Relaxed structures from a DFT study of these cases:
- solid Zn(C8H11N2)(Et) (C8H11N2 has SMILES CC(C)N=Cc1ccc[n-]1); molecular crystal, 4 formula units per primitive cell
- gaseous Zn(C8H11N2)(Et) (C8H11N2 has SMILES CC(C)N=Cc1ccc[n-]1); 4 formula units per primitive cell

They can include metastable forms, forms that only their symmetry keeps from distorting, and reference structures, such as a clean host or a free molecule. Many lattices were held, and may come from another functional.

The crystal (ZnC10H16N2), relaxed in rev-vdW-DF2 with the lattice free:
{"group": "P2_1/c", "cell": {"a": 12.951, "b": 8.115, "c": 10.748, "beta": 108.32}, "sites": [["C", "4e", 0.0212, 0.5828, 0.8487], ["C", "4e", 0.044, 0.2405, 0.5271], ["C", "4e", 0.0622, 0.7038, 0.4912], ["C", "4e", 0.1048, 0.6947, 0.9119], ["C", "4e", 0.1238, 0.2152, 0.9667], ["C", "4e", 0.2934, 0.2416, 0.4274], ["C", "4e", 0.3027, 0.104, 0.3343], ["C", "4e", 0.3291, 0.6341, 0.2207], ["C", "4e", 0.3671, 0.7352, 0.6417], ["C", "4e", 0.4029, 0.2259, 0.0314], ["H", "4e", 0.023, 0.0159, 0.2805], ["H", "4e", 0.1033, 0.6047, 0.5562], ["H", "4e", 0.1093, 0.109, 0.8998], ["H", "4e", 0.1827, 0.7079, 0.8942], ["H", "4e", 0.2243, 0.0825, 0.2575], ["H", "4e", 0.2665, 0.144, 0.8697], ["H", "4e", 0.3028, 0.6441, 0.5974], ["H", "4e", 0.308, 0.693, 0.3022], ["H", "4e", 0.329, 0.512, 0.8887], ["H", "4e", 0.3636, 0.1372, 0.2866], ["H", "4e", 0.3901, 0.7093, 0.0604], ["H", "4e", 0.3966, 0.1261, 0.0979], ["H", "4e", 0.397, 0.549, 0.2676], ["H", "4e", 0.4322, 0.162, 0.5901], ["H", "4e", 0.4387, 0.6652, 0.7022], ["H", "4e", 0.4638, 0.1896, 0.9847], ["N", "4e", 0.0679, 0.11, 0.6146], ["N", "4e", 0.2118, 0.1972, 0.4898], ["Zn", "4e", 0.2062, 0.0006, 0.6164]]}

A free molecule (10 C, 16 H, 2 N and 1 Zn atoms), relaxed in rev-vdW-DF2:
29
pbc="F F F"
H -0.089 3.961 3.826
H 2.065 2.341 3.447
H -1.935 3.209 1.97
H 2.504 0.161 1.489
H -3.378 -1.325 -2.633
H -2.688 -1.937 -1.119
H -1.625 -1.509 -2.468
H -0.18 -2.548 -0.658
H 1.359 -3.441 -0.776
H 0.793 -2.843 0.809
H 2.218 -1.778 -2.53
H 0.698 -0.85 -2.433
H 2.258 -0.033 -2.151
H -3.385 0.516 -0.908
H -2.314 0.935 -2.235
H 2.615 -1.387 -0.083
C 0.018 3.172 3.086
C 1.13 2.337 2.892
C -0.943 2.793 2.133
C 0.796 1.482 1.826
C 1.486 0.431 1.169
N -0.478 1.774 1.371
N 0.904 -0.207 0.188
Zn -0.995 0.598 -0.127
C -2.536 -1.205 -1.929
C 0.847 -2.611 -0.266
C 1.701 -0.969 -1.993
C -2.437 0.23 -1.394
C 1.592 -1.295 -0.502
